Relaxed surfaces of GeS2 (Fd-3m)

Miller indices refer to the conventional cell with roughly a = 9.7 Å. A slab's termination, or an adsorbate's site, needn't be the most stable one. Unless it was free, the lattice is the bulk crystal's, which may come from another functional.

A (310) slab (28 Ge and 56 S atoms), relaxed in r2SCAN+rVV10:
84
Lattice="9.7435 0 0 0 15.4059 0 0 0 24.6841" pbc="T T F"
S 3.788 0.905 6.584
Ge 2.153 7.026 6.849
S 9.602 6.806 6.99
S 7.705 9.661 7.377
S 7.463 1.785 7.527
S 2.154 9.395 7.621
S 2.263 1.732 7.665
Ge 5.304 1.8 7.929
Ge 0.019 9.81 8.222
S 5.098 3.973 8.27
S 9.72 3.884 8.533
S 4.907 11.429 8.481
Ge 7.369 11.624 8.541
S 6.973 13.888 8.479
S 9.672 11.982 8.552
Ge 7.333 3.769 8.723
S 2.686 13.906 8.99
Ge 9.708 6.181 9.191
S 2.378 6.271 9.173
S 7.344 6.133 9.33
Ge 4.869 13.777 9.304
Ge 2.45 0.696 9.795
S 4.893 0.784 9.934
S 0.027 0.717 10.03
S 4.844 8.448 10.003
Ge 2.443 8.461 9.987
S 0.057 8.546 10.117
Ge 4.918 10.713 10.691
S 2.486 10.83 10.698
S 2.444 3.015 10.773
Ge 0.074 3.077 10.796
S 7.331 10.877 10.757
S 7.393 3.089 10.893
S 0.02 5.421 11.51
S 5.011 13.084 11.49
S 4.942 5.398 11.629
Ge 7.378 5.442 11.656
S 9.728 13.087 11.675
Ge 7.356 13.003 11.853
S 2.438 15.404 12.242
Ge 0.061 0.039 12.294
S 2.497 7.799 12.336
S 7.369 15.31 12.348
Ge 4.932 7.664 12.39
S 7.31 7.705 12.442
Ge 2.484 10.106 12.831
Ge 2.506 2.261 13.028
S 4.856 10.022 13.01
S 0.07 2.304 13.055
S 4.892 2.282 13.175
S 0.139 10.024 13.194
S 2.522 4.614 13.791
Ge 4.946 4.626 13.888
S 7.315 4.688 13.911
S 2.459 12.232 13.928
S 7.357 12.278 13.986
Ge 0.046 12.396 13.993
S 4.929 14.563 14.567
S 4.898 6.986 14.654
Ge 7.315 14.648 14.697
S 9.716 14.661 14.681
S 0.022 6.919 14.75
Ge 7.322 7.007 14.889
S 2.472 1.57 15.354
Ge 9.74 9.332 15.38
S 7.249 1.432 15.511
Ge 4.836 1.522 15.493
S 7.558 9.203 15.695
Ge 2.461 3.934 15.961
S 4.8 11.127 16.132
Ge 2.497 11.485 16.143
S 4.848 3.819 16.151
S 2.101 9.221 16.206
S 0.035 11.68 16.203
S 0.226 3.73 16.414
Ge 4.891 13.299 16.462
Ge 0.433 5.903 16.755
S 7.135 5.971 17.019
S 7.025 13.713 17.063
S 2.592 5.918 17.157
S 2.833 13.448 17.308
S 4.73 0.897 17.694
Ge 7.025 0.677 17.835
S 8.659 6.798 18.1

A (211) slab (24 Ge and 48 S atoms), relaxed in r2SCAN+rVV10 with the first 36 atoms held:
72
Lattice="6.8897 0 0 0 16.8763 0 0 0 26.8054" pbc="T T F"
S 1.722 1.359 10.928
S 5.167 1.391 10.883
Ge 5.167 5.625 10.928
S 1.722 9.892 10.928
Ge 1.722 14.064 10.928
S 5.167 9.86 10.973
S 3.484 7.016 11.945
S 6.851 7.016 11.945
Ge 0 11.251 11.922
Ge 3.445 11.251 11.922
S 0.039 15.486 11.9
S 3.406 15.486 11.9
Ge 1.722 0 12.917
S 5.167 4.267 12.917
Ge 5.167 8.438 12.917
S 1.722 12.641 12.872
S 5.167 12.61 12.917
S 1.722 4.235 12.961
S 0.039 1.391 13.934
S 3.406 1.391 13.934
Ge 0 5.625 13.911
Ge 3.445 5.625 13.911
S 3.484 9.86 13.889
S 6.851 9.86 13.889
Ge 1.722 2.813 14.906
S 1.722 6.984 14.906
S 5.167 7.016 14.861
Ge 5.167 11.251 14.906
S 1.722 15.517 14.906
S 5.167 15.486 14.95
Ge 0 0 15.9
Ge 3.445 0 15.9
S 0.039 4.235 15.878
S 3.406 4.235 15.878
S 3.484 12.641 15.922
S 6.851 12.641 15.922
S 4.832 4.165 6.913
S 1.179 4.502 6.86
Ge 5.143 16.864 6.973
Ge 3.086 5.037 7.919
S 3.422 1.342 7.995
S 6.834 1.416 7.951
Ge 0.35 5.813 8.486
S 2.26 6.998 8.651
Ge 5.128 2.763 8.878
S 5.474 7.03 8.925
Ge 1.71 11.267 8.95
S 1.704 15.469 8.963
S 5.171 15.503 8.953
Ge 3.437 16.852 9.944
Ge 6.877 -0.001 9.953
S 3.464 4.104 9.972
S 6.847 4.188 10.039
S 0.018 12.643 9.97
S 3.405 12.651 9.951
S 1.772 1.483 16.806
Ge 1.857 5.676 16.787
Ge 5.712 14.225 16.924
S 5.301 1.391 17.038
S 1.422 9.475 17.226
S 0.429 15.517 17.739
S 3.65 6.781 17.86
S 4.909 10.214 18.025
Ge 3.548 12.03 18.036
S 4.271 16.745 18.001
S 0.425 6.246 18.41
Ge 1.959 7.847 18.705
Ge 0.213 10.622 18.681
S 4.72 13.713 18.879
S 1.621 12.324 19.187
S 0.022 9.37 20.551
S 1.992 8.787 20.72

A (100) slab (12 Ge and 24 S atoms), relaxed in r2SCAN+rVV10:
36
Lattice="6.8897 0 0 0 6.8897 0 0 0 26.1343" pbc="T T F"
S 5.705 1.54 6.711
S 4.634 5.345 6.711
S 2.049 1.751 6.924
S 1.401 5.134 6.924
Ge 3.804 0.473 7.258
Ge 6.536 6.412 7.258
Ge 1.743 1.765 9.34
Ge 1.706 5.12 9.34
S 0.018 3.414 9.415
S 3.432 3.471 9.415
S 3.418 0.063 9.471
S 0.032 6.822 9.471
S 1.709 1.76 11.772
Ge 0.006 3.424 11.832
Ge 3.444 3.461 11.832
S 1.74 5.126 11.772
S 5.158 1.758 11.861
S 5.181 5.128 11.861
S 6.855 3.431 14.234
S 3.485 3.454 14.234
S 3.487 0.013 14.322
Ge 5.151 1.716 14.263
Ge 5.189 5.169 14.263
S 6.853 6.872 14.322
S 1.659 1.691 16.624
S 1.79 5.194 16.624
S 5.141 1.705 16.68
S 5.198 5.181 16.68
Ge 6.847 0.016 16.754
Ge 3.492 6.869 16.754
Ge 1.249 2.077 18.836
Ge 2.2 4.808 18.836
S 6.861 0.322 19.171
S 3.478 6.563 19.171
S 3.268 2.907 19.383
S 0.182 3.978 19.383

A (310) slab (28 Ge and 56 S atoms), relaxed in r2SCAN+rVV10:
84
Lattice="9.7435 0 0 0 15.4059 0 0 0 26.1553" pbc="T T F"
S 5.866 9.849 6.438
S 4.766 8.162 6.752
S 2.428 10.5 7.54
Ge 4.563 10.981 7.833
S 4.306 13.22 7.971
S 0.089 12.965 8.373
Ge 2.577 5.284 8.487
S 5.022 5.318 8.466
Ge 2.242 12.495 8.51
S 7.757 0.3 8.95
Ge 5.051 7.657 9.058
S 7.368 7.902 9.062
S 2.543 7.563 9.229
S 2.266 0.173 9.267
Ge 0.106 0.47 9.724
S 4.943 10.006 9.87
S 5.062 2.302 10.02
S 0.028 9.938 10.036
S 9.683 2.637 10.093
Ge 7.444 2.215 10.244
Ge 7.365 9.812 10.195
S 7.359 12.168 10.587
Ge 4.988 4.657 10.745
Ge 9.728 12.27 10.651
S 2.622 4.594 10.806
S 7.338 4.591 10.787
S 2.404 12.311 10.77
S 4.957 6.962 11.421
Ge 2.582 6.926 11.504
Ge 2.485 14.682 11.474
S 4.882 14.672 11.523
S 0.131 6.908 11.583
S 0.061 14.59 11.596
Ge 4.89 1.55 12.338
Ge 0.148 9.218 12.313
S 2.526 9.203 12.329
S 2.52 1.532 12.398
S 7.308 1.539 12.436
S 7.363 9.231 12.385
S 9.727 11.559 12.957
S 4.986 3.853 13.063
Ge 7.353 3.895 13.09
Ge 7.353 11.51 13.066
S 4.986 11.553 13.093
S 9.727 3.847 13.198
S 7.308 13.866 13.719
Ge 0.148 6.188 13.842
S 2.526 6.203 13.826
S 7.363 6.175 13.771
S 2.52 13.874 13.758
Ge 4.89 13.856 13.817
S 4.882 0.734 14.632
S 0.061 0.816 14.559
S 0.131 8.498 14.572
Ge 2.485 0.724 14.681
S 4.957 8.444 14.734
Ge 2.582 8.48 14.651
S 2.622 10.812 15.35
S 2.404 3.095 15.385
Ge 4.988 10.749 15.41
S 7.338 10.815 15.368
Ge 9.728 3.136 15.504
S 7.359 3.238 15.568
Ge 7.444 13.191 15.912
Ge 7.365 5.594 15.96
S 0.028 5.468 16.119
S 9.683 12.769 16.062
S 5.062 13.104 16.135
S 4.943 5.4 16.286
Ge 0.106 14.936 16.432
S 2.543 7.843 16.927
S 2.266 15.232 16.889
S 7.368 7.504 17.094
Ge 5.051 7.749 17.097
S 7.757 15.106 17.205
Ge 2.242 2.911 17.645
Ge 2.577 10.122 17.668
S 5.022 10.088 17.689
S 0.089 2.441 17.782
S 4.306 2.186 18.184
Ge 4.563 4.425 18.322
S 2.428 4.906 18.615
S 4.766 7.243 19.403
S 5.866 5.557 19.718

A (221) slab (28 Ge and 56 S atoms), relaxed in r2SCAN+rVV10 with the first 30 atoms held:
84
Lattice="6.8897 0 0 0 20.6692 0 0 0 25.3223" pbc="T T F"
S 0.039 3.471 11.028
S 3.406 3.471 11.028
Ge 5.167 8.612 11.037
S 0.039 13.754 11.046
S 3.406 13.754 11.046
Ge 5.167 18.947 11.037
S 1.722 6.277 11.822
S 5.167 6.328 11.803
Ge 0 11.483 11.849
Ge 3.445 11.483 11.849
S 1.722 16.637 11.895
S 5.167 16.689 11.877
Ge 1.722 4.019 12.661
S 3.484 9.212 12.652
S 6.851 9.212 12.652
Ge 1.722 14.354 12.661
S 3.484 19.495 12.67
S 6.851 19.495 12.67
S 5.167 12.018 13.446
S 1.722 12.07 13.427
S 5.167 1.71 13.519
S 1.722 1.761 13.501
Ge 0 17.224 13.473
Ge 3.445 17.224 13.473
S 0.039 4.567 14.294
S 3.406 4.567 14.294
Ge 5.167 9.76 14.285
S 0.039 14.954 14.276
S 3.406 14.954 14.276
Ge 5.167 20.095 14.285
S 5.17 8.148 6.029
S 5.327 16.793 5.957
S 3.344 19.805 6.662
S 6.881 19.865 6.735
S 6.712 13.764 7.07
Ge 0.078 15.973 7.196
Ge 5.121 18.629 7.217
S 1.742 13.222 7.514
S 3.379 2.53 7.721
S 0.048 2.574 7.749
Ge 5.167 7.516 7.96
S 1.681 16.779 8.147
Ge 3.346 0.501 8.413
Ge 0.026 0.554 8.463
S 5.163 5.28 8.581
S 1.729 5.38 8.555
S 4.964 17.65 9.185
Ge 1.727 3.237 9.266
S 3.459 8.094 9.449
S 6.876 8.091 9.448
Ge 1.716 13.034 9.737
S 1.701 0.098 9.887
S 5.124 0.434 9.917
Ge 3.452 5.791 10.242
Ge 6.882 5.786 10.241
S 1.731 10.842 10.218
S 5.166 10.917 10.221
Ge 3.452 2.247 15.08
Ge 6.882 2.252 15.081
S 5.166 17.79 15.101
S 1.731 17.865 15.104
S 5.124 7.604 15.405
S 1.701 7.94 15.435
Ge 1.716 15.673 15.585
S 3.459 20.613 15.873
S 6.876 20.616 15.874
Ge 1.727 4.801 16.056
S 4.964 11.057 16.138
S 5.163 2.758 16.742
S 1.729 2.658 16.768
Ge 0.026 7.484 16.859
Ge 3.346 7.537 16.909
S 1.681 11.928 17.176
Ge 5.167 0.522 17.362
S 0.048 5.464 17.573
S 3.379 5.508 17.601
S 1.742 15.485 17.808
Ge 5.121 10.078 18.106
Ge 0.078 12.734 18.126
S 6.712 14.943 18.253
S 6.881 8.842 18.587
S 3.344 8.902 18.661
S 5.17 20.56 19.293
S 5.327 11.915 19.365

A (511) slab (48 Ge and 96 S atoms), relaxed in r2SCAN+rVV10 with the first 50 atoms held:
144
Lattice="13.7794 0 0 -3.4449 17.9 0 0 0 25.1509" pbc="T T F"
Ge -1.722 12.265 10.7
Ge 5.167 12.265 10.7
S 1.722 5.002 11.206
S 5.167 5.017 11.153
S 8.612 5.002 11.206
S 12.057 5.017 11.153
S -0.039 13.915 11.195
S 3.484 13.915 11.195
S 6.851 13.915 11.195
S 10.373 13.915 11.195
Ge 0 6.63 11.638
Ge 3.445 6.63 11.638
Ge 6.89 6.63 11.638
Ge 10.335 6.63 11.638
Ge -1.722 15.58 11.638
Ge 5.167 15.58 11.638
S 1.722 8.242 12.122
S 8.612 8.242 12.122
S 5.167 8.257 12.07
S 12.057 8.257 12.07
S -0.039 17.245 12.08
S 3.484 17.245 12.08
S 6.851 17.245 12.08
S 10.373 17.245 12.08
Ge 1.722 0.994 12.575
Ge 8.612 0.994 12.575
S -1.722 11.647 13.028
S 5.167 11.647 13.028
S 0.039 2.644 13.071
S 3.406 2.644 13.071
S 6.928 2.644 13.071
S 10.296 2.644 13.071
S 1.722 11.632 13.081
S 8.612 11.632 13.081
Ge 1.722 4.309 13.513
Ge 8.612 4.309 13.513
Ge 0 13.259 13.513
Ge 3.445 13.259 13.513
Ge 6.89 13.259 13.513
Ge 10.335 13.259 13.513
S -1.722 14.887 13.945
S 5.167 14.887 13.945
S 0.039 5.974 13.955
S 3.406 5.974 13.955
S 6.928 5.974 13.955
S 10.296 5.974 13.955
S 1.722 14.872 13.998
S 8.612 14.872 13.998
Ge 1.722 7.624 14.451
Ge 8.612 7.624 14.451
S 5.093 1.098 6.682
Ge 8.478 17.103 6.901
S 1.163 9.87 7.238
S 8.052 9.862 7.227
S 3.195 0.764 7.357
S -0.158 0.927 7.351
S 4.806 9.59 7.383
S 11.7 9.582 7.372
S 10.159 0.613 7.453
S 10.724 3.98 7.913
Ge 9.955 10.729 8.044
Ge 5.328 2.757 8.131
S 3.656 4.21 8.053
Ge 3.064 10.745 8.052
S 2.237 12.83 8.095
S 9.128 12.816 8.096
S 6.97 4.217 8.195
Ge 12.439 2.599 8.276
Ge 7.223 11.638 8.325
Ge 0.335 11.65 8.331
S 0.156 4.223 8.352
S -1.439 12.933 8.358
S 5.46 12.93 8.352
Ge 12.128 5.509 8.939
Ge 5.226 5.571 8.955
S 1.799 16.423 9.128
S -0.102 7.322 9.216
S 6.788 7.322 9.206
S 8.616 16.356 9.227
S 10.344 7.2 9.302
S 3.448 7.262 9.331
S 5.129 16.231 9.324
S -1.77 16.272 9.276
Ge 0.04 17.876 9.595
Ge 5.093 8.912 9.689
Ge 11.987 8.888 9.67
Ge 6.834 17.896 9.659
Ge 0.015 0.006 9.8
Ge 3.394 17.787 9.906
S 1.726 1.607 10.249
S 8.552 1.572 10.175
S 5.181 1.679 10.151
S 12.071 1.634 10.295
S 3.449 10.529 10.306
S 10.335 10.498 10.293
S -0.055 10.613 10.326
S 6.842 10.609 10.327
S 0.048 9.28 14.824
S 6.945 9.276 14.824
S 3.441 9.36 14.845
S 8.609 0.382 14.902
S 12.043 0.355 14.856
S 10.334 9.391 14.858
S 5.153 0.31 15
S 1.782 0.417 14.976
Ge 3.495 2.102 15.245
Ge 10.319 1.983 15.351
Ge 0.055 1.993 15.492
Ge 1.796 10.977 15.461
Ge 8.682 11.001 15.481
Ge 6.85 2.012 15.556
S 1.761 3.658 15.827
S 3.442 12.627 15.82
S 10.325 12.689 15.849
S 12.053 3.533 15.924
S 8.659 3.617 15.875
S 0.102 12.567 15.945
S 6.992 12.567 15.935
S 5.091 3.466 16.023
Ge 1.664 14.318 16.196
Ge 8.541 14.38 16.211
S 1.43 6.959 16.799
S 8.328 6.956 16.793
Ge 6.555 8.239 16.82
Ge -0.333 8.251 16.826
S 6.733 15.666 16.798
Ge 8.23 17.289 16.875
S -0.08 15.672 16.956
Ge 1.562 17.132 17.02
S 4.653 7.059 17.056
S 11.541 7.073 17.054
Ge 3.826 9.143 17.099
Ge 10.714 9.16 17.107
S 3.234 15.679 17.098
S 9.945 15.909 17.238
S 0.175 1.376 17.698
S 10.493 1.062 17.8
S 7.14 1.225 17.794
S 2.084 10.299 17.767
S 8.97 10.307 17.779
S -1.162 10.027 17.924
S 5.726 10.019 17.912
Ge 12.191 2.786 18.249
S 5.241 0.891 18.469

A (531) slab (28 Ge and 56 S atoms), relaxed in r2SCAN+rVV10 with the first 32 atoms held:
84
Lattice="11.9333 0 0 -1.9889 11.7664 0 0 0 27.0015" pbc="T T F"
Ge 0 6.051 11.437
S 4.95 3.84 11.817
S 10.917 3.908 11.854
S 3.978 9.727 11.891
S 9.9 9.742 11.863
Ge 3.978 1.681 12.261
Ge 2.983 7.564 12.261
Ge 8.95 7.564 12.261
S 1.989 5.402 12.631
S 8 5.387 12.659
S 6.984 11.221 12.668
S 1.017 11.289 12.705
Ge 5.967 9.077 13.084
S 0 0.986 13.538
S 5.922 1.001 13.51
S -1.017 6.865 13.464
S 4.95 6.933 13.501
Ge 9.944 4.707 13.908
Ge 2.983 10.59 13.908
Ge 8.95 10.59 13.908
S 3.006 2.48 14.315
S 2.034 8.412 14.306
S 7.956 8.427 14.278
S 8.972 2.548 14.352
Ge 1.989 0.336 14.731
S 4.95 9.891 15.111
S -1.017 9.959 15.148
S -0.045 4.027 15.157
S 5.967 4.012 15.185
Ge 4.972 1.849 15.555
Ge 10.939 1.849 15.555
Ge 3.978 7.732 15.555
S 9.011 10.779 7.158
Ge 7.949 4.208 7.316
S 1.226 2.225 7.584
S 6.938 2.099 7.83
Ge 0.324 0.375 8.362
S 9.877 3.429 8.522
S 4.002 3.679 8.572
S 9.095 9.348 8.62
Ge 1.965 7.418 8.989
Ge 2.868 1.646 9.116
S 0.2 11.228 9.122
Ge 8.823 1.473 9.269
S 6.146 11.134 9.253
S 7.02 5.125 9.364
S 1.004 5.236 9.406
Ge 5.942 3.032 9.803
S 10.968 0.791 10.211
S 4.933 0.91 10.19
S 3.946 6.727 10.211
S 9.953 6.653 10.191
Ge 7.959 10.34 10.488
Ge 2.972 4.602 10.63
Ge 8.951 4.541 10.656
S 6.97 8.234 11.05
S 2 2.432 11.074
S 7.932 2.411 11.129
S 1.004 8.202 11.05
S 2.99 5.632 15.678
S 8.984 5.463 15.934
S 2.019 11.426 15.9
S 8.034 11.477 16.009
Ge 8.114 3.326 16.47
S -0.157 7.114 16.716
S 1.003 1.183 16.782
S 5.949 7.197 16.844
S 6.885 1.272 17.046
Ge 10.107 10.764 17.115
Ge 5.613 4.966 17.283
Ge 10.906 4.883 17.363
Ge 1.87 6.238 17.454
S 10.065 2.636 17.628
S 5.109 2.089 17.809
S 2.836 8.26 17.847
S 8.99 8.959 17.955
S 7.376 4.316 18.426
S 1.017 4.484 18.445
Ge -0.885 8.36 18.528
S -0.002 10.366 18.511
S 4.147 5.21 18.931
Ge 4.836 7.498 19.008
S 9.761 5.76 19.287
S -0.73 6.93 20.19

A (311) slab (16 Ge and 32 S atoms), relaxed in r2SCAN+rVV10 with the first 17 atoms held:
48
Lattice="6.8897 0 0 -3.4449 11.4253 0 0 0 26.3939" pbc="T T F"
S -1.722 7.767 11.324
S 0.039 2.066 11.39
S 3.406 2.066 11.39
S 1.722 7.743 11.373
Ge 1.722 3.635 12.099
S 0.039 5.205 12.809
S 3.406 5.205 12.809
S -1.722 10.953 12.826
S 1.722 10.929 12.875
Ge 0 1.039 13.568
Ge 3.445 1.039 13.568
Ge 1.722 6.751 13.568
S 5.167 2.55 14.311
S 1.722 2.573 14.261
S 0.039 8.298 14.328
S 3.406 8.298 14.328
Ge 1.722 9.867 15.037
S -1.722 10.526 6.486
S 5.167 0.684 6.723
Ge 0.211 0.18 7.812
Ge 3.234 0.18 7.812
S 1.722 8.239 8.153
S 1.722 1.851 8.263
S 0.113 6.942 8.319
S 3.332 6.942 8.319
Ge -1.722 8.654 9.086
S 5.167 4.816 9.809
S 0.06 10.653 9.783
S 3.385 10.653 9.783
S 1.722 4.63 9.974
Ge -0.034 6.168 10.641
Ge 3.478 6.168 10.641
Ge 1.722 0.549 10.759
S -1.722 5.729 15.672
S 1.722 5.731 15.739
S 3.508 0.004 15.779
S 6.826 0.004 15.779
Ge 5.167 1.707 16.415
Ge 0.012 7.232 16.498
Ge 3.433 7.232 16.498
S 1.722 8.753 17.247
S -1.722 8.699 17.264
S -0.115 2.948 17.437
S 3.56 2.948 17.437
Ge 5.167 4.555 17.635
S -0.067 6.053 18.626
S 3.512 6.053 18.626
Ge -1.722 7.589 19.424

A (110) slab (12 Ge and 24 S atoms), relaxed in r2SCAN+rVV10:
36
Lattice="6.8897 0 0 0 9.7435 0 0 0 24.2346" pbc="T T F"
Ge 0.676 4.408 6.147
S 6.801 2.177 6.576
S 5.254 6.882 6.905
S 5.565 4.882 7.321
S 2.264 4.148 7.986
Ge 1.135 2.368 8.351
S 1.769 0.163 8.73
S 5.146 0.232 8.721
Ge 5.196 7.742 8.891
S 3.49 7.437 10.306
S 6.882 2.505 10.397
S 6.888 7.449 10.357
Ge 0.028 0.134 10.482
Ge 3.456 0.267 10.459
S 3.561 2.532 10.562
Ge 1.827 2.559 12.019
S 5.179 0.029 12.139
S 1.72 0.158 12.14
S 1.711 4.901 12.095
S 5.169 5.029 12.094
Ge 5.063 7.43 12.216
S 3.328 7.404 13.673
Ge 6.862 5.006 13.753
Ge 3.434 5.139 13.776
S 0.008 7.377 13.837
S 0.001 2.577 13.877
S 3.4 2.566 13.929
Ge 1.693 2.87 15.343
S 5.121 5.035 15.504
S 1.744 5.104 15.514
Ge 5.755 7.24 15.883
S 4.625 9.02 16.249
S 1.325 0.01 16.914
S 1.635 2.01 17.33
S 0.089 7.049 17.658
Ge 6.214 9.279 18.087

A (531) slab (28 Ge and 56 S atoms), relaxed in r2SCAN+rVV10 with the first 36 atoms held:
84
Lattice="11.9333 0 0 -1.9889 11.7664 0 0 0 27.4457" pbc="T T F"
Ge 0 6.051 11.437
S 4.95 3.84 11.817
S 10.917 3.908 11.854
S 3.978 9.727 11.891
S 9.9 9.742 11.863
Ge 3.978 1.681 12.261
Ge 2.983 7.564 12.261
Ge 8.95 7.564 12.261
S 1.989 5.402 12.631
S 8 5.387 12.659
S 6.984 11.221 12.668
S 1.017 11.289 12.705
Ge 5.967 9.077 13.084
S 0 0.986 13.538
S 5.922 1.001 13.51
S -1.017 6.865 13.464
S 4.95 6.933 13.501
Ge 9.944 4.707 13.908
Ge 2.983 10.59 13.908
Ge 8.95 10.59 13.908
S 3.006 2.48 14.315
S 2.034 8.412 14.306
S 7.956 8.427 14.278
S 8.972 2.548 14.352
Ge 1.989 0.336 14.731
S 4.95 9.891 15.111
S -1.017 9.959 15.148
S -0.045 4.027 15.157
S 5.967 4.012 15.185
Ge 4.972 1.849 15.555
Ge 10.939 1.849 15.555
Ge 3.978 7.732 15.555
S 1.989 11.453 15.925
S 8.972 5.505 15.962
S 3.006 5.574 15.999
S 8 11.438 15.953
S 8.814 11.405 7.318
S 6.745 2.156 7.696
S 8.748 2.533 7.662
S 0.265 3.598 7.985
S 2.119 0.351 8.054
Ge 0.117 1.274 8.411
S 3.989 3.733 8.514
S 9.282 9.917 8.588
Ge 3.231 1.768 9.274
S 0.983 5.069 9.285
S 7.174 5.2 9.315
S 6.071 11.073 9.422
Ge 8.993 1.264 9.474
Ge 6.083 3.244 9.693
S 4.987 0.839 10.218
S 9.964 6.684 10.186
S 4.022 6.727 10.263
S 11.041 1.036 10.415
Ge 7.93 10.259 10.564
Ge 3.091 4.748 10.653
Ge 8.856 4.687 10.714
S 2.034 2.399 11.044
S 1.016 8.028 10.96
S 6.987 8.198 11.01
S 7.934 2.458 11.065
Ge 7.942 3.37 16.399
S 0.003 7.025 16.71
S 0.929 1.11 16.812
S 6.953 1.218 16.793
S 5.926 7.02 16.791
Ge 9.97 10.635 17.093
Ge 4.96 4.878 17.189
Ge 10.945 4.883 17.17
S 4.004 2.691 17.565
S 9.932 2.744 17.614
S 3.022 8.536 17.592
S 8.746 8.76 17.569
Ge 2.018 6.421 18.079
Ge -1.26 7.97 18.344
S 6.945 4.202 18.405
S 0.902 4.316 18.465
S -0.435 10.005 18.73
Ge 5.954 2.039 18.83
Ge 4.979 7.84 18.846
S 3.991 5.645 19.213
S 9.947 6.064 19.302
S 1.175 7.287 20.037
Ge 0.021 5.325 20.51

A (331) slab (20 Ge and 40 S atoms), relaxed in r2SCAN+rVV10 with the first 20 atoms held:
60
Lattice="6.8897 0 0 3.4449 15.0158 0 0 0 25.0766" pbc="T T F"
Ge 3.445 1.581 10.868
Ge 6.89 1.581 10.868
Ge 5.167 9.089 10.868
S 3.406 14.252 11.421
S 6.928 14.252 11.421
S 1.722 6.7 11.471
S 5.167 6.753 11.458
Ge 1.722 4.347 11.986
S 5.167 1.94 12.513
S 1.722 1.994 12.501
S 3.484 9.457 12.551
S 6.851 9.457 12.551
Ge 3.445 7.113 13.103
Ge 6.89 7.113 13.103
Ge 8.612 14.621 13.103
S 3.406 4.769 13.656
S 6.928 4.769 13.656
S 5.167 12.232 13.706
S 8.612 12.285 13.694
Ge 5.167 9.879 14.221
S 5.976 6.455 6.736
S 5.803 10.246 6.672
S 1.615 4.363 6.843
S 8.055 6.326 7.075
S 9.256 10.589 7.103
Ge 5.579 8.378 7.861
S 6.912 13.283 7.979
Ge 7.321 11.039 8.249
S 3.507 13.714 8.274
Ge 3.442 11.56 8.786
Ge 1.682 3.49 8.908
S 1.715 1.25 9.11
S 3.764 8.264 9.098
S 5.095 1.256 9.203
S 7.166 8.732 9.352
Ge 8.472 13.856 9.555
S 5.199 11.302 10.137
S 3.399 4.018 10.267
S 6.871 3.98 10.269
S 8.601 11.551 10.266
S 6.838 14.963 14.729
S 1.766 7.475 14.772
S 5.163 7.551 14.775
S 10.267 14.959 14.902
Ge 6.863 12.592 15.333
Ge 1.72 5.185 15.42
Ge 3.434 12.632 15.36
S 5.355 2.629 15.653
S 1.7 2.725 15.755
S 3.461 10.325 15.908
S 6.861 10.305 15.91
Ge 4.964 0.368 16.314
Ge 3.564 3.056 16.937
S 6.902 5.493 16.878
S 5.157 13.045 16.988
S 8.554 13.109 17.024
S 3.395 5.189 17.264
Ge 6.953 3.289 17.487
Ge 5.162 10.698 17.582
S 3.915 1.214 18.192
